Relaxed structures from a DFT study of Cu on Ga's site at the Ga core of the 90° Shockley partial in GaAs (F-43m)

They can include metastable forms and reference structures, such as a clean host or a free molecule. Learned potentials proposed many of the starting structures, and made any amorphous part.

The defect in the dipole's cell (As288CuGa287), relaxed in r2SCAN:
576
Lattice="19.6274 -19.6999 0.0151 21.968 19.6999 -0.0305 0 0 16.0337" pbc="T T T"
As 20.439 -16.827 0.018
Ga 22.728 -15.995 0.021
As 15.681 -13.53 0.014
As 22.624 -13.54 0.013
Ga 18.003 -12.704 0.016
Ga 24.902 -12.677 0.004
As 10.984 -10.252 0.026
As 17.967 -10.248 0.011
Ga 20.285 -9.43 0.005
As 20.318 -6.974 0.003
Ga 22.632 -6.153 -0.002
Ga 29.502 -6.198 0.015
Ga 8.606 -6.117 0.026
As 8.518 -3.652 0.021
As 22.757 -3.692 -0.004
As 29.561 -3.741 0.008
Ga 3.816 -2.872 0.021
Ga 10.868 -2.841 -0.002
As 18.523 -0.451 0.001
Ga 1.118 0.415 0.03
As 35.448 2.828 0.005
As 7.629 2.883 -0.003
Ga 23.468 3.705 -0.013
Ga 37.76 3.715 -0.008
As 30.602 6.104 0.031
As 16.696 6.184 -0.009
As 23.58 6.161 -0.007
Ga 19.001 6.984 -0.01
Ga 25.911 6.975 -0.001
Ga 32.94 6.963 0.002
As 12.134 9.414 -0.016
As 19.018 9.432 -0.003
As 25.948 9.437 -0.002
Ga 14.43 10.208 0.02
Ga 21.318 10.261 -0.009
Ga 28.275 10.261 0.013
As 21.28 12.716 -0.011
As 28.252 12.728 -0.003
Ga 16.688 13.464 -0.012
Ga 23.584 13.54 -0.011
As 23.476 15.997 -0.018
Ga 18.85 16.799 -0.019
As 15.781 -3.663 0.087
As 3.466 -0.419 0.095
Ga 8.015 0.418 0.093
Ga 14.505 0.653 0.069
Ga 30.585 3.62 0.084
As 14.404 12.645 0.064
Ga 31.871 -3.014 0.213
As 32.43 -0.626 0.722
As 34.724 -0.616 1.742
Ga 11.083 0.636 1.77
As 12.294 -3.582 1.876
As 28.789 -0.475 1.944
Ga 24.314 0.421 1.925
As 10.912 3.033 1.949
As 16.986 -16.816 2.015
Ga 19.291 -15.984 2.021
As 19.172 -13.534 2.015
As 26.043 -13.503 1.995
Ga 14.474 -12.735 2.019
Ga 21.475 -12.712 2.014
As 14.468 -10.256 2.012
As 21.437 -10.259 2.007
As 28.303 -10.248 1.988
Ga 30.613 -9.504 1.998
Ga 9.809 -9.399 2.033
Ga 16.8 -9.413 2.015
Ga 23.736 -9.431 2.006
As 30.605 -7.078 2.003
As 16.826 -6.953 2.016
As 23.766 -6.98 2
As 9.818 -6.918 2.024
Ga 26.067 -6.173 1.996
Ga 19.159 -6.146 2.006
Ga 12.154 -6.03 1.951
As 5.027 -3.67 2.033
As 19.279 -3.688 2.007
As 26.164 -3.717 1.991
Ga 35.106 -3.034 2.006
Cu 14.586 -2.894 1.965
Ga 21.613 -2.871 1.993
Ga 28.467 -2.932 2.008
As 15.099 -0.55 2.023
As 21.962 -0.42 1.974
Ga 17.385 0.411 1.985
Ga 39.278 0.432 1.975
As 4.244 2.869 2.01
As 17.701 2.865 1.987
As 24.63 2.868 1.98
Ga 34.157 3.578 2.009
Ga 20.011 3.697 1.987
Ga 27.002 3.666 1.993
Ga 6.492 3.759 1.982
Ga 13.222 3.787 2.018
As 27.083 6.133 1.998
As 34.103 6.076 1.997
As 13.254 6.214 1.992
As 20.123 6.153 1.995
Ga 29.431 6.938 2.041
Ga 8.692 7.024 1.953
Ga 15.565 6.974 2.005
Ga 22.433 6.986 1.996
As 15.574 9.412 2.019
As 22.47 9.444 1.998
As 29.456 9.421 2.016
Ga 17.866 10.234 2.003
Ga 24.786 10.27 2
As 17.829 12.683 2.003
As 24.761 12.731 1.996
Ga 20.115 13.52 1.995
Ga 27.082 13.566 2.004
As 20.005 15.974 1.984
Ga 22.286 16.813 1.984
As 21.966 19.27 1.991
Ga 32.89 -6.301 2.111
Ga 7.354 -2.809 2.069
Ga 4.676 0.423 2.076
As 31.709 2.772 2.136
As 32.855 -3.871 2.236
As 7.077 -0.341 2.216
Ga 31.032 0.399 2.45
As 11.778 -0.442 3.816
As 15.713 -3.606 3.929
Ga 11.159 -2.875 3.895
As 38.081 -0.43 3.917
Ga 27.641 0.404 3.897
Ga 35.697 0.417 3.881
As 20.444 -16.827 4.023
Ga 22.733 -15.995 4.031
As 15.678 -13.541 4.017
As 22.618 -13.546 4.018
Ga 18.001 -12.714 4.016
Ga 24.905 -12.718 4.016
As 10.984 -10.263 4.028
As 17.97 -10.259 4.011
As 24.863 -10.274 4.008
Ga 27.154 -9.472 3.998
Ga 13.308 -9.371 4.007
Ga 20.286 -9.437 4.01
As 20.322 -6.982 4.002
As 27.156 -7.04 4.001
As 13.331 -6.892 3.977
Ga 29.465 -6.332 4.006
Ga 22.632 -6.156 4.002
Ga 8.661 -6.03 4.031
Ga 15.686 -6.046 4.022
As 29.461 -3.918 3.995
As 36.238 -3.768 4.029
As 22.753 -3.7 3.991
Ga 3.787 -2.882 4.026
Ga 18.078 -2.892 4.011
Ga 25.065 -2.879 3.989
As 3.461 -0.424 4.025
As 18.459 -0.429 4.018
As 25.343 -0.425 3.963
Ga 1.138 0.419 3.999
Ga 14.092 0.442 3.993
Ga 20.818 0.409 3.988
As 28.146 2.826 4.02
As 14.298 2.895 3.991
As 21.138 2.862 3.987
As 35.419 2.858 3.997
As 7.56 2.996 4.017
Ga 16.6 3.7 3.994
Ga 23.472 3.696 3.984
Ga 37.758 3.703 3.981
Ga 9.814 3.857 4.009
As 16.681 6.149 4.007
As 23.588 6.158 3.994
As 9.832 6.272 3.962
Ga 32.942 6.948 4.01
Ga 12.135 7.019 4.002
Ga 18.983 6.966 3.999
Ga 25.919 6.981 3.998
As 12.129 9.445 4.003
As 19.01 9.416 4.003
As 25.963 9.45 4.001
Ga 14.438 10.196 4.033
Ga 21.309 10.251 4.002
Ga 28.295 10.289 4.012
As 21.272 12.706 3.999
As 28.294 12.771 4.006
Ga 16.689 13.482 4.016
Ga 23.574 13.53 3.998
As 23.457 15.985 3.99
Ga 18.853 16.818 3.981
As 8.664 -3.524 4.052
Ga 30.568 3.612 4.131
As 30.596 6.096 4.073
As 14.422 12.624 4.074
Ga 31.669 -3.042 4.24
Ga 8.076 0.609 4.333
As 31.155 -0.638 4.767
Ga 10.298 0.6 5.424
As 28.85 -0.623 5.756
As 34.782 -0.479 5.929
Ga 39.257 0.42 5.932
As 10.939 2.933 5.935
As 16.963 -16.826 6.019
Ga 19.275 -15.998 6.025
As 19.162 -13.545 6.023
As 26.039 -13.502 6.035
Ga 14.511 -12.698 6.021
Ga 21.468 -12.723 6.024
As 21.431 -10.27 6.016
As 14.487 -10.234 6.006
As 28.303 -10.244 6.007
Ga 30.608 -9.481 6.026
Ga 9.819 -9.399 6.031
Ga 16.82 -9.421 6.015
Ga 23.729 -9.444 6.01
As 30.604 -7.052 6.033
As 16.853 -6.969 5.997
As 23.754 -6.995 6.006
As 9.829 -6.911 6.033
Ga 19.181 -6.152 6.007
Ga 26.055 -6.201 6.006
Ga 12.182 -6.064 6.002
As 26.126 -3.756 6.002
As 4.986 -3.709 6.028
As 19.312 -3.696 5.986
As 12.238 -3.579 6.008
Ga 28.424 -3.026 5.979
Ga 21.64 -2.872 5.996
Ga 35.081 -2.943 6.016
Ga 7.292 -2.834 6.03
Ga 14.686 -2.831 5.999
As 21.961 -0.42 5.983
Ga 17.311 0.405 6.035
Ga 24.284 0.434 5.978
As 4.227 2.873 6.027
As 17.696 2.856 6
As 24.611 2.878 5.997
Ga 13.223 3.739 5.993
Ga 20.011 3.684 5.992
Ga 26.969 3.695 5.995
Ga 34.237 3.692 6.039
Ga 6.484 3.759 6.043
As 20.12 6.144 6.001
As 13.254 6.18 5.993
As 27.073 6.155 6.01
As 34.157 6.152 6.013
Ga 8.694 7.024 5.985
Ga 15.556 6.966 6.015
Ga 22.431 6.973 5.999
Ga 29.418 6.969 6.048
As 15.574 9.406 6.035
As 22.466 9.431 6.004
As 29.455 9.444 6.024
Ga 17.869 10.224 6.008
Ga 24.781 10.252 6.005
As 17.84 12.669 6.008
As 24.746 12.71 6.002
Ga 20.118 13.53 6.001
Ga 27.063 13.536 6.004
As 20.007 15.987 5.99
Ga 22.29 16.824 5.994
As 21.985 19.284 5.971
Ga 32.899 -6.289 6.088
As 6.747 -0.415 6.12
Ga 4.471 0.411 6.071
As 32.869 -3.855 6.169
As 14.921 -0.353 6.151
As 31.909 2.824 6.15
Ga 32.553 0.443 6.457
As 10.18 -0.406 7.693
Ga 10.824 -2.804 7.911
As 25.5 -0.421 7.919
Ga 27.893 0.418 7.889
Ga 35.936 0.392 7.886
Ga 9.864 3.779 7.949
As 20.43 -16.83 8.034
Ga 22.718 -15.997 8.039
As 15.682 -13.533 8.03
As 22.621 -13.542 8.03
Ga 18.006 -12.714 8.031
Ga 24.899 -12.678 8.026
As 10.984 -10.254 8.04
As 17.973 -10.258 8.022
As 24.876 -10.236 8.018
Ga 13.32 -9.416 8.016
Ga 20.29 -9.437 8.021
Ga 27.175 -9.426 8.008
As 20.328 -6.98 8.012
As 27.199 -6.982 8.013
As 13.36 -6.945 7.992
Ga 22.64 -6.154 8.013
Ga 29.504 -6.198 8.03
Ga 8.599 -6.128 8.037
Ga 15.714 -6.146 8.006
As 36.23 -3.792 8.004
As 8.504 -3.67 8.043
As 15.834 -3.689 8
As 22.766 -3.694 8.002
As 29.563 -3.741 8.023
Ga 3.806 -2.873 8.043
Ga 18.193 -2.884 7.999
Ga 25.082 -2.864 8.001
As 18.533 -0.433 7.981
As 38.235 -0.435 7.972
Ga 1.111 0.413 8.049
Ga 20.85 0.415 7.977
As 35.449 2.826 8.022
As 7.627 2.875 8.015
As 21.141 2.866 7.999
As 28.182 2.856 7.977
As 14.363 2.998 8.004
Ga 23.47 3.705 8.001
Ga 37.761 3.712 8.009
Ga 16.646 3.752 8.001
As 30.602 6.104 8.047
As 9.837 6.213 7.971
As 16.712 6.187 8.015
As 23.58 6.16 8.008
Ga 12.132 6.994 7.994
Ga 19.006 6.992 8.007
Ga 25.91 6.973 8.016
Ga 32.941 6.959 8.018
As 12.131 9.421 8.002
As 19.023 9.438 8.015
As 25.946 9.434 8.015
Ga 14.429 10.211 8.039
Ga 21.32 10.264 8.008
Ga 28.273 10.256 8.029
As 21.279 12.719 8.007
As 28.247 12.72 8.015
Ga 16.689 13.467 8.005
Ga 23.583 13.54 8.008
As 23.47 15.996 8.002
Ga 18.852 16.8 7.998
As 3.452 -0.421 8.113
Ga 7.897 0.392 8.106
Ga 30.585 3.62 8.1
As 14.404 12.648 8.082
Ga 31.873 -3.014 8.229
Ga 13.891 0.609 8.241
As 32.431 -0.625 8.739
Ga 11.66 0.609 9.328
As 34.725 -0.615 9.76
As 12.246 -3.572 9.876
Ga 24.333 0.425 9.933
As 10.975 2.931 9.922
As 16.986 -16.818 10.034
Ga 19.291 -15.989 10.041
As 19.173 -13.54 10.033
As 26.043 -13.509 10.013
Ga 14.475 -12.744 10.036
Ga 21.476 -12.716 10.032
As 14.469 -10.264 10.028
As 21.441 -10.263 10.024
As 28.301 -10.249 10.005
Ga 30.61 -9.499 10.014
Ga 9.822 -9.392 10.049
Ga 16.808 -9.441 10.028
Ga 23.739 -9.432 10.024
As 30.604 -7.074 10.021
As 16.847 -6.978 10.023
As 23.77 -6.981 10.017
As 9.835 -6.901 10.037
Ga 19.182 -6.163 10.018
Ga 26.071 -6.169 10.014
Ga 12.19 -6.058 9.966
As 19.316 -3.702 10.013
As 26.167 -3.713 10.007
Ga 35.106 -3.033 10.024
Ga 21.649 -2.866 10.005
Ga 28.47 -2.931 10.024
Ga 14.696 -2.831 9.98
As 28.787 -0.474 9.958
As 15.225 -0.412 10.019
As 21.986 -0.416 9.971
Ga 17.512 0.406 10.011
Ga 39.283 0.432 9.998
As 4.236 2.866 10.026
As 17.722 2.866 10.003
As 24.636 2.872 9.995
Ga 34.158 3.576 10.027
Ga 6.487 3.749 9.988
Ga 20.025 3.697 10.007
Ga 27.008 3.67 10.009
Ga 13.212 3.829 9.971
As 27.088 6.139 10.014
As 34.103 6.074 10.014
As 13.271 6.246 10.011
As 20.129 6.153 10.011
Ga 8.694 7.022 9.964
Ga 15.576 6.99 10.017
Ga 22.437 6.987 10.013
As 15.582 9.424 10.037
As 22.472 9.444 10.015
As 29.465 9.43 10.033
Ga 17.872 10.243 10.02
Ga 24.788 10.269 10.018
As 17.832 12.69 10.021
As 24.762 12.73 10.014
Ga 20.118 13.525 10.013
Ga 27.082 13.563 10.023
As 20.006 15.978 10.003
Ga 22.286 16.816 10.004
As 21.973 19.273 10.02
Ga 32.889 -6.299 10.128
As 5.027 -3.675 10.051
Ga 7.352 -2.809 10.092
Ga 4.65 0.419 10.104
Ga 29.437 6.944 10.058
As 7.031 -0.353 10.25
As 31.708 2.772 10.153
As 32.854 -3.869 10.254
Ga 31.031 0.399 10.465
As 11.787 -0.366 11.662
As 38.08 -0.429 11.937
Ga 27.642 0.406 11.915
Ga 35.696 0.417 11.899
As 14.301 2.878 11.949
Ga 9.846 3.82 11.93
As 20.445 -16.828 12.045
Ga 22.735 -15.997 12.048
As 15.678 -13.543 12.036
As 22.619 -13.547 12.038
Ga 18.003 -12.722 12.033
Ga 24.906 -12.72 12.029
As 10.985 -10.262 12.048
As 17.975 -10.268 12.028
As 24.864 -10.275 12.026
Ga 27.155 -9.472 12.014
Ga 13.311 -9.387 12.026
Ga 20.291 -9.443 12.027
As 20.33 -6.987 12.021
As 27.156 -7.04 12.019
As 13.331 -6.9 12.006
Ga 29.464 -6.331 12.025
Ga 22.639 -6.155 12.018
Ga 15.697 -6.129 12.027
As 29.459 -3.916 12.014
As 36.237 -3.766 12.048
As 15.793 -3.665 12.018
As 22.764 -3.699 12.011
Ga 3.792 -2.882 12.044
Ga 18.175 -2.88 12.019
Ga 25.074 -2.875 12.008
Ga 11.215 -2.769 11.952
As 18.575 -0.431 12.028
As 25.343 -0.421 11.982
Ga 1.148 0.42 12.034
Ga 14.086 0.412 11.99
Ga 20.906 0.415 12.011
As 28.147 2.828 12.037
As 21.156 2.87 12.009
As 35.418 2.858 12.015
As 7.576 2.987 12.017
Ga 16.597 3.69 11.999
Ga 23.487 3.703 12.005
Ga 37.757 3.701 12
As 16.685 6.143 12.017
As 9.841 6.247 11.957
As 23.596 6.165 12.012
Ga 32.943 6.947 12.028
Ga 12.131 7.03 12.005
Ga 18.986 6.965 12.013
Ga 25.927 6.988 12.016
As 19.012 9.416 12.018
As 12.127 9.454 12.02
As 25.971 9.457 12.017
Ga 14.438 10.2 12.047
Ga 21.311 10.252 12.018
Ga 28.304 10.299 12.029
As 21.273 12.707 12.016
As 28.311 12.783 12.02
Ga 16.689 13.484 12.033
Ga 23.576 13.532 12.015
As 23.46 15.987 12.008
Ga 18.852 16.819 12
Ga 8.684 -6.012 12.051
As 8.712 -3.502 12.055
As 3.475 -0.423 12.072
Ga 30.569 3.613 12.148
As 30.597 6.098 12.09
As 14.422 12.627 12.091
Ga 31.668 -3.041 12.257
Ga 8.076 0.598 12.33
As 31.152 -0.638 12.784
Ga 10.346 0.651 13.324
As 28.849 -0.622 13.775
As 34.779 -0.479 13.945
As 10.931 2.963 13.921
Ga 13.212 3.743 13.921
As 16.964 -16.825 14.038
Ga 19.277 -15.996 14.045
As 19.162 -13.543 14.044
As 26.044 -13.503 14.048
Ga 14.51 -12.697 14.04
Ga 21.468 -12.722 14.042
As 21.43 -10.268 14.036
As 28.306 -10.252 14.018
As 14.487 -10.233 14.029
Ga 30.608 -9.48 14.043
Ga 16.821 -9.425 14.028
Ga 23.729 -9.442 14.027
As 16.856 -6.974 14.023
As 23.753 -6.994 14.027
Ga 19.183 -6.155 14.021
Ga 26.055 -6.2 14.024
Ga 12.19 -6.054 14.041
As 26.124 -3.754 14.023
As 5.006 -3.7 14.038
As 19.32 -3.7 14.021
As 12.244 -3.565 14.047
Ga 28.422 -3.025 13.999
Ga 21.648 -2.871 14.015
Ga 35.079 -2.943 14.034
Ga 7.323 -2.837 14.041
As 15.083 -0.427 14.038
As 21.982 -0.421 14.027
Ga 17.453 0.406 14.028
Ga 24.299 0.436 14.009
Ga 39.255 0.421 13.952
As 4.242 2.875 14.043
As 17.701 2.864 14.011
As 24.617 2.881 14.019
Ga 20.021 3.691 14.013
Ga 26.974 3.698 14.015
Ga 6.5 3.758 14.04
As 20.124 6.149 14.017
As 13.256 6.182 13.994
As 27.077 6.159 14.028
As 34.156 6.153 14.031
Ga 8.701 7.014 13.977
Ga 15.557 6.968 14.016
Ga 22.437 6.978 14.016
As 15.574 9.407 14.048
As 22.469 9.435 14.02
As 29.459 9.449 14.042
Ga 17.87 10.223 14.022
Ga 24.786 10.257 14.021
As 17.84 12.668 14.024
As 24.754 12.717 14.017
Ga 20.118 13.529 14.018
Ga 27.073 13.544 14.018
As 20.007 15.987 14.008
Ga 22.291 16.824 14.011
As 21.982 19.283 13.994
Ga 9.822 -9.393 14.053
As 30.603 -7.051 14.052
As 9.836 -6.903 14.053
Ga 32.898 -6.288 14.106
Ga 14.703 -2.905 14.101
Ga 4.521 0.417 14.11
Ga 34.236 3.693 14.057
Ga 29.421 6.973 14.067
As 32.867 -3.855 14.187
As 6.821 -0.413 14.168
As 31.909 2.824 14.168
Ga 32.551 0.443 14.474
As 10.426 -0.373 15.723
As 25.501 -0.423 15.95
Ga 27.893 0.417 15.911
Ga 35.932 0.393 15.901
Ga 9.847 3.806 15.931
As 24.877 -10.235 16.034
Ga 13.317 -9.397 16.036
Ga 27.177 -9.431 16.021
As 27.199 -6.986 16.029
As 13.363 -6.932 16.024
Ga 15.716 -6.091 16.02
As 36.229 -3.794 16.02
Ga 18.123 -2.913 16.013
Ga 25.074 -2.865 16.022
As 38.228 -0.437 15.987
Ga 20.837 0.41 16.014
As 21.137 2.863 16.02
As 28.183 2.856 15.996
As 14.295 3.033 15.993
Ga 16.641 3.749 16.018
As 9.836 6.229 15.983
Ga 12.137 6.985 16.001
